Relaxed structures from a DFT study of interstitial C near the interface of SiO2 on the polar faces of 4H-SiC

They can include metastable forms and reference structures, such as a clean host or a free molecule. Learned potentials proposed many of the starting structures, and made any amorphous part.

A periodic cell (C182H16O126Si240), relaxed in HSE06:
564
Lattice="10.6704 11.089 0 -11.524 11.089 0 -0.8096 0.6209 25.9901" pbc="T T T"
C 4.058 4.633 0.514
C 3.631 15.722 0.514
C 3.166 7.624 0.638
C 2.739 18.713 0.638
C 0.968 5.3 0.735
C -4.944 6.863 0.714
C 6.153 6.863 0.714
C -2.826 9.032 0.713
C 8.272 9.032 0.713
C -3.561 12.136 0.745
C 7.536 12.136 0.745
C -6.59 12.722 0.659
C 4.508 12.722 0.659
C 0.542 16.389 0.735
C 1.886 2.381 0.774
C -1.084 3.052 0.804
C -1.914 6.068 0.816
C 0.181 8.29 0.817
C -5.793 9.817 0.793
C 5.304 9.817 0.793
C -8.78 10.561 0.773
C 2.317 10.561 0.773
C -0.674 11.203 0.781
C 10.423 11.203 0.781
C 1.459 13.47 0.774
C -1.51 14.141 0.804
C -4.493 14.979 0.791
C 6.604 14.979 0.791
C -2.341 17.157 0.816
C -0.245 19.379 0.817
Si 2.75 5.851 1.181
Si -7.897 13.986 1.244
Si 3.2 13.986 1.244
Si 2.323 16.94 1.181
Si -6.223 8.086 1.342
Si 4.874 8.086 1.342
Si -4.065 10.327 1.283
Si 7.033 10.327 1.283
Si -5.79 16.218 1.303
Si 5.307 16.218 1.303
Si 0.606 3.579 1.399
Si -2.361 4.32 1.402
Si -0.227 6.585 1.447
Si -3.245 7.322 1.358
Si 1.893 8.819 1.355
Si -1.117 9.5 1.388
Si -7.064 11.043 1.373
Si 4.033 11.043 1.373
Si -10.066 11.751 1.394
Si 1.031 11.751 1.394
Si -4.928 13.265 1.363
Si 6.169 13.265 1.363
Si 0.179 14.668 1.399
Si -2.788 15.409 1.402
Si -0.654 17.674 1.447
Si -3.672 18.411 1.358
Si 1.467 19.908 1.355
Si -1.544 20.589 1.388
Si -1.892 12.454 1.511
Si 9.205 12.454 1.511
C 2.749 5.842 3.132
C 2.323 16.931 3.132
C -3.223 7.319 3.24
C -6.221 8.072 3.224
C 4.876 8.072 3.224
C 1.904 8.805 3.241
C -4.064 10.313 3.2
C 7.033 10.313 3.2
C -7.063 11.036 3.25
C 4.034 11.036 3.25
C -4.931 13.24 3.246
C 6.166 13.24 3.246
C -7.904 13.987 3.17
C 3.193 13.987 3.17
C -5.798 16.2 3.203
C 5.299 16.2 3.203
C -3.65 18.408 3.24
C 1.477 19.894 3.241
C 0.618 3.609 3.274
C -2.363 4.357 3.272
C -0.223 6.571 3.298
C -1.099 9.521 3.268
C -10.056 11.757 3.271
C 1.041 11.757 3.271
C -1.923 12.477 3.344
C 9.174 12.477 3.344
C 0.192 14.698 3.274
C -2.79 15.446 3.272
C -0.649 17.66 3.298
C -1.526 20.61 3.268
Si 2.341 4.126 3.828
Si 4.446 6.341 3.828
Si -4.507 8.572 3.84
Si 6.59 8.572 3.84
Si -6.216 14.476 3.849
Si 4.881 14.476 3.849
Si 1.914 15.215 3.828
Si 4.02 17.43 3.828
Si 0.209 1.895 3.929
Si -0.653 4.844 3.899
Si -3.662 5.595 3.859
Si 1.496 7.072 3.857
Si -1.517 7.804 3.894
Si -7.492 9.307 3.871
Si 3.605 9.307 3.871
Si 0.617 10.026 3.887
Si -2.373 10.75 3.906
Si 8.724 10.75 3.906
Si -5.354 11.518 3.868
Si 5.743 11.518 3.868
Si -8.34 12.268 3.863
Si 2.757 12.268 3.863
Si -0.217 12.984 3.929
Si -3.227 13.722 3.897
Si 7.87 13.722 3.897
Si -1.08 15.933 3.899
Si -4.088 16.684 3.859
Si 1.069 18.161 3.857
Si -1.944 18.893 3.894
Si 0.19 21.115 3.887
C 2.343 4.125 5.737
C -3.657 5.596 5.749
C 4.452 6.344 5.731
C -4.509 8.566 5.738
C 6.588 8.566 5.738
C -6.213 14.47 5.747
C 4.885 14.47 5.747
C 1.916 15.214 5.737
C -4.084 16.685 5.749
C 4.025 17.433 5.731
C 0.2 1.897 5.8
C -0.656 4.849 5.775
C 1.493 7.073 5.75
C -1.514 7.807 5.774
C -7.491 9.304 5.763
C 3.606 9.304 5.763
C 0.62 10.029 5.779
C -2.375 10.754 5.784
C 8.722 10.754 5.784
C -5.356 11.506 5.758
C 5.742 11.506 5.758
C -8.341 12.262 5.763
C 2.756 12.262 5.763
C -0.227 12.986 5.8
C -3.229 13.721 5.775
C 7.868 13.721 5.775
C -1.082 15.938 5.775
C 1.066 18.162 5.75
C -1.941 18.896 5.774
C 0.193 21.118 5.779
Si 0.64 3.629 6.383
Si -2.371 4.361 6.375
Si 2.762 5.844 6.384
Si -0.217 6.578 6.372
Si -3.234 7.328 6.364
Si -6.214 8.067 6.372
Si 4.883 8.067 6.372
Si 1.907 8.798 6.391
Si -1.088 9.531 6.401
Si -4.084 10.277 6.398
Si 7.014 10.277 6.398
Si -7.061 11.026 6.393
Si 4.036 11.026 6.393
Si -10.043 11.757 6.406
Si 1.054 11.757 6.406
Si -1.946 12.484 6.388
Si 9.151 12.484 6.388
Si -4.94 13.226 6.38
Si 6.157 13.226 6.38
Si -7.912 13.982 6.389
Si 3.185 13.982 6.389
Si 0.213 14.718 6.383
Si -2.798 15.45 6.375
Si -5.796 16.2 6.362
Si 5.301 16.2 6.362
Si 2.335 16.933 6.384
Si -0.643 17.667 6.372
Si -3.661 18.417 6.364
Si 1.48 19.887 6.391
Si -1.515 20.62 6.401
C -0.212 6.583 8.246
C -3.236 7.334 8.237
C -5.799 16.202 8.243
C 5.299 16.202 8.243
C -0.639 17.672 8.246
C -3.663 18.423 8.237
C 0.645 3.629 8.259
C -2.367 4.358 8.251
C 2.759 5.843 8.28
C -6.211 8.065 8.265
C 4.886 8.065 8.265
C -9.19 8.798 8.28
C 1.907 8.798 8.28
C -1.086 9.536 8.283
C -4.084 10.281 8.288
C 7.013 10.281 8.288
C -7.063 11.022 8.287
C 4.034 11.022 8.287
C -10.045 11.76 8.293
C 1.052 11.76 8.293
C -1.948 12.48 8.258
C 9.15 12.48 8.258
C -4.944 13.216 8.26
C 6.153 13.216 8.26
C -7.911 13.975 8.286
C 3.187 13.975 8.286
C 0.218 14.718 8.259
C -2.793 15.447 8.251
C 2.332 16.931 8.28
C -1.513 20.625 8.283
Si -1.057 3.106 8.848
Si -1.935 6.116 8.824
Si -1.483 14.195 8.848
Si -4.533 14.947 8.835
Si 6.564 14.947 8.835
Si -2.361 17.205 8.824
Si 1.053 5.347 8.911
Si -4.933 6.832 8.888
Si -7.908 7.566 8.916
Si 3.189 7.566 8.916
Si 0.198 8.301 8.901
Si -2.801 9.047 8.903
Si -5.789 9.785 8.922
Si 5.308 9.785 8.922
Si -8.765 10.523 8.916
Si 2.332 10.523 8.916
Si -11.761 11.267 8.908
Si -0.664 11.267 8.908
Si -3.65 12.008 8.916
Si 7.447 12.008 8.916
Si -6.642 12.741 8.94
Si 4.456 12.741 8.94
Si -9.614 13.491 8.925
Si 1.483 13.491 8.925
Si -7.49 15.698 8.917
Si 3.607 15.698 8.917
Si 0.626 16.436 8.911
Si -5.36 17.921 8.888
Si -0.229 19.39 8.901
Si -3.228 20.136 8.903
C -1.044 3.093 10.707
C -1.935 6.121 10.67
C -1.471 14.182 10.707
C -4.541 14.937 10.683
C 6.556 14.937 10.683
C -2.361 17.21 10.67
C 1.052 5.342 10.818
C -4.932 6.831 10.782
C -7.904 7.568 10.819
C 3.193 7.568 10.819
C 0.194 8.295 10.789
C -2.802 9.046 10.795
C -5.788 9.784 10.824
C 5.309 9.784 10.824
C -8.769 10.524 10.802
C 2.328 10.524 10.802
C -11.765 11.275 10.797
C -0.668 11.275 10.797
C -3.646 12.012 10.824
C 7.451 12.012 10.824
C -9.616 13.499 10.828
C 1.481 13.499 10.828
C -7.486 15.698 10.822
C 3.611 15.698 10.822
C 0.625 16.431 10.818
C -5.358 17.92 10.782
C -0.233 19.384 10.789
C -3.229 20.135 10.795
C -6.644 12.739 10.867
C 4.453 12.739 10.867
Si -2.365 4.354 11.088
Si -2.792 15.443 11.088
Si -5.326 5.093 11.386
Si -0.258 6.561 11.394
Si -3.215 7.299 11.385
Si -9.201 8.799 11.416
Si 1.897 8.799 11.416
Si -1.084 9.543 11.392
Si -4.078 10.28 11.437
Si 7.019 10.28 11.437
Si -10.052 11.765 11.406
Si 1.045 11.765 11.406
Si -4.919 13.254 11.449
Si 6.178 13.254 11.449
Si -5.753 16.182 11.386
Si -0.685 17.65 11.394
Si -3.642 18.388 11.385
Si -1.511 20.632 11.392
Si -1.51 1.426 11.452
Si 0.603 3.622 11.455
Si 2.764 5.843 11.451
Si -6.196 8.061 11.462
Si 4.901 8.061 11.462
Si -7.076 10.998 11.479
Si 4.021 10.998 11.479
Si -1.937 12.515 11.452
Si -7.923 13.991 11.499
Si 3.174 13.991 11.499
Si 0.176 14.711 11.455
Si 2.337 16.932 11.451
C -2.358 4.337 12.811
C -2.785 15.426 12.811
C -5.28 5.081 13.264
C -0.286 6.53 13.293
C -3.197 7.268 13.278
C -9.22 8.795 13.289
C 1.877 8.796 13.289
C -1.082 9.557 13.26
C -4.078 10.28 13.325
C 7.019 10.28 13.325
C -10.049 11.766 13.261
C 1.048 11.766 13.261
C -5.707 16.17 13.264
C -0.713 17.619 13.293
C -3.624 18.357 13.278
C -1.508 20.646 13.26
C -1.515 1.452 13.426
C 0.563 3.625 13.406
C 2.784 5.858 13.354
C -6.179 8.055 13.402
C 4.918 8.055 13.402
C -7.078 10.98 13.401
C 4.019 10.98 13.401
C -1.942 12.541 13.426
C -4.904 13.267 13.379
C 6.194 13.267 13.379
C 0.136 14.714 13.406
C 2.357 16.947 13.354
C -7.943 14.011 13.459
C 3.155 14.011 13.459
Si -0.905 4.792 13.839
Si -3.46 5.435 13.786
Si -1.502 7.813 13.84
Si -1.331 15.881 13.839
Si -3.886 16.524 13.786
Si -1.929 18.902 13.84
Si -2.742 2.881 13.869
Si -6.543 6.298 13.916
Si 4.554 6.298 13.916
Si 1.42 7.071 13.89
Si -10.48 10.045 13.879
Si 0.617 10.045 13.879
Si -2.369 10.774 13.924
Si 8.728 10.774 13.924
Si -3.169 13.97 13.869
Si 0.993 18.16 13.89
Si 0.223 1.873 13.989
Si 2.245 4.197 14.038
Si -4.434 8.526 13.955
Si 6.663 8.526 13.955
Si -7.543 9.214 14.03
Si 3.554 9.214 14.03
Si -5.355 11.519 13.963
Si 5.742 11.519 13.963
Si -8.364 12.236 13.958
Si 2.733 12.236 13.958
Si -0.203 12.962 13.989
Si -6.176 14.504 13.956
Si 4.921 14.504 13.956
Si 1.818 15.286 14.038
C -2.378 4.406 15.127
C -2.805 15.495 15.127
H 1.26 7.142 15.337
H 0.833 18.231 15.337
O -6.305 6.161 15.544
O 4.792 6.161 15.544
O -1.559 7.942 15.47
O -10.429 10.213 15.523
O 0.668 10.213 15.523
O -1.985 19.031 15.47
O 0.425 1.656 15.649
O -4.105 8.56 15.585
O 6.992 8.56 15.585
O -7.774 8.938 15.647
O 3.323 8.938 15.647
O -2.362 10.511 15.554
O 8.735 10.511 15.554
O -5.462 11.535 15.579
O 5.635 11.535 15.579
O -8.575 12.116 15.588
O 2.522 12.116 15.588
O -0.002 12.745 15.649
O -6.013 14.719 15.586
O 5.084 14.719 15.586
O 1.988 4.486 15.653
O 1.561 15.575 15.653
Si -2.61 9.001 16.119
Si -3.037 20.09 16.119
H -2.396 4.447 16.212
Si -9.998 11.631 16.213
Si 1.099 11.631 16.213
H -2.822 15.536 16.212
Si -6.343 16.003 16.512
Si 4.755 16.003 16.512
H -0.706 1.765 17.083
Si 2.396 5.136 17.089
O 2.439 6.751 17.083
Si -8.026 8.247 17.107
Si 3.071 8.247 17.107
Si -5.31 11.841 17.142
Si 5.787 11.841 17.142
H -1.132 12.854 17.083
Si 1.969 16.225 17.089
O 2.012 17.84 17.083
O -4.079 12.865 17.325
O 7.018 12.865 17.325
O -7.649 15.66 17.396
O 3.448 15.66 17.396
O -4.833 5.278 17.648
O -5.26 16.367 17.648
O -2.348 8.944 17.686
O -6.643 12.555 17.739
O 4.454 12.555 17.739
O -2.775 20.033 17.686
O -6.571 8.191 17.794
O 4.526 8.191 17.794
O -9.878 11.491 17.814
O 1.219 11.491 17.814
O -1.084 1.55 17.944
O -5.039 10.409 17.86
O 6.058 10.409 17.86
O -1.511 12.639 17.944
O -9.024 9.096 18.058
O 2.073 9.096 18.058
O 1.504 4.593 18.323
O 1.078 15.682 18.323
Si -2.921 13.248 18.383
Si 8.176 13.248 18.383
O -2.389 3.78 18.508
O -2.816 14.869 18.508
Si -5.527 9.073 18.637
Si 5.57 9.073 18.637
O -2.156 6.48 18.707
O -2.583 17.569 18.707
Si -2.713 7.988 18.93
Si -9.624 10.319 18.932
Si 1.474 10.319 18.932
Si -3.14 19.077 18.93
O -4.323 8.075 19.038
O -4.75 19.164 19.038
Si -6.979 13.309 19.137
Si 4.118 13.309 19.137
Si -5.228 5.039 19.242
Si -5.655 16.128 19.242
O -8.539 13.698 19.271
O 2.558 13.698 19.271
O -6.051 14.577 19.409
O 5.046 14.577 19.409
Si -2.41 5.074 19.483
Si -2.837 16.163 19.483
Si 1.881 3.715 19.646
Si 1.454 14.804 19.646
H -6.277 5.938 19.713
O 0.067 10.02 19.655
H -6.704 17.027 19.713
O -0.36 21.109 19.655
O -3.35 12.551 19.779
O 7.747 12.551 19.779
O -6.237 9.559 19.989
O 4.86 9.559 19.989
O -3.886 5.23 20.127
O -4.313 16.319 20.127
O 0.525 3.013 20.183
O -8.588 10.659 20.152
O 2.509 10.659 20.152
O 0.099 14.102 20.183
O -2.053 8.595 20.258
O -6.57 12.255 20.279
O 4.527 12.255 20.279
O -2.48 19.684 20.258
O -1.32 4.851 20.646
O -1.747 15.94 20.646
Si -7.042 10.769 20.666
Si 4.055 10.769 20.666
Si -1.009 9.688 20.813
Si -1.435 20.777 20.813
O 2.433 4.659 20.872
O 2.007 15.748 20.872
Si -0.516 3.599 21.289
O -1.852 10.975 21.309
O 9.245 10.975 21.309
Si -2.85 12.253 21.279
Si 8.247 12.253 21.279
Si -0.943 14.688 21.289
O -1.553 2.458 21.734
O -1.98 13.547 21.734
O 1.057 6.697 21.765
O 0.63 17.786 21.765
O -0.242 9.01 22.069
O -0.669 20.099 22.069
Si 1.656 5.245 22.174
O -6.58 10.687 22.217
O 4.517 10.687 22.217
O -4.174 12.027 22.205
O 6.923 12.027 22.205
Si 1.229 16.334 22.174
O 0.414 4.217 22.483
O -0.013 15.306 22.483
Si 0.197 7.633 22.765
Si -0.23 18.722 22.765
Si -5.473 11.531 23.064
Si 5.624 11.531 23.064
O -1.121 6.789 23.225
O -1.547 17.878 23.225
O 2.535 5.492 23.51
O 2.109 16.581 23.51
O -6.299 12.659 23.843
O 4.798 12.659 23.843
O 1.147 7.921 24.049
O 0.721 19.01 24.049
O -2.265 4.462 24.13
O -2.692 15.551 24.13
O -7.403 14.789 24.244
O 3.695 14.789 24.244
O -1.34 2.034 24.34
O -6.024 5.997 24.327
O -7.164 8.187 24.288
O -4.424 8.249 24.306
O 3.933 8.187 24.288
O -4.931 10.653 24.295
O 6.166 10.653 24.295
O -1.767 13.123 24.34
O -6.451 17.086 24.327
O -4.85 19.338 24.306
O -8.719 10.118 24.353
O 2.378 10.118 24.353
O -2.387 10.38 24.361
O -11.098 11.253 24.355
O -0.001 11.253 24.355
O -8.895 12.672 24.385
O 2.202 12.672 24.385
O -2.814 21.469 24.361
Si -1.504 5.877 24.494
Si -1.931 16.966 24.494
Si -7.846 16.263 24.617
Si 3.252 16.263 24.617
Si -5.783 7.517 24.839
Si 5.315 7.517 24.839
Si -8.66 8.565 24.78
Si 2.438 8.565 24.78
Si -3.785 9.678 24.849
Si 7.312 9.678 24.849
Si -7.442 13.293 24.764
Si 3.656 13.293 24.764
Si -9.599 11.325 24.922
Si 1.498 11.325 24.922
Si -1.466 11.631 24.909
Si 9.631 11.631 24.909
Si -2.3 3.123 25.072
Si -2.727 14.212 25.072
O -0.098 5.666 25.314
O -0.525 16.755 25.314
O -2.541 6.765 25.375
O -4.076 13.234 25.36
O 7.021 13.234 25.36
O -2.967 17.854 25.375
H 0.994 3.01 25.671
H -0.648 8.865 25.713
H -6.632 10.449 25.691
H 4.465 10.449 25.691
H 0.567 14.099 25.671
H -5.272 15.587 25.687
H 5.825 15.587 25.687
H -1.075 19.954 25.713
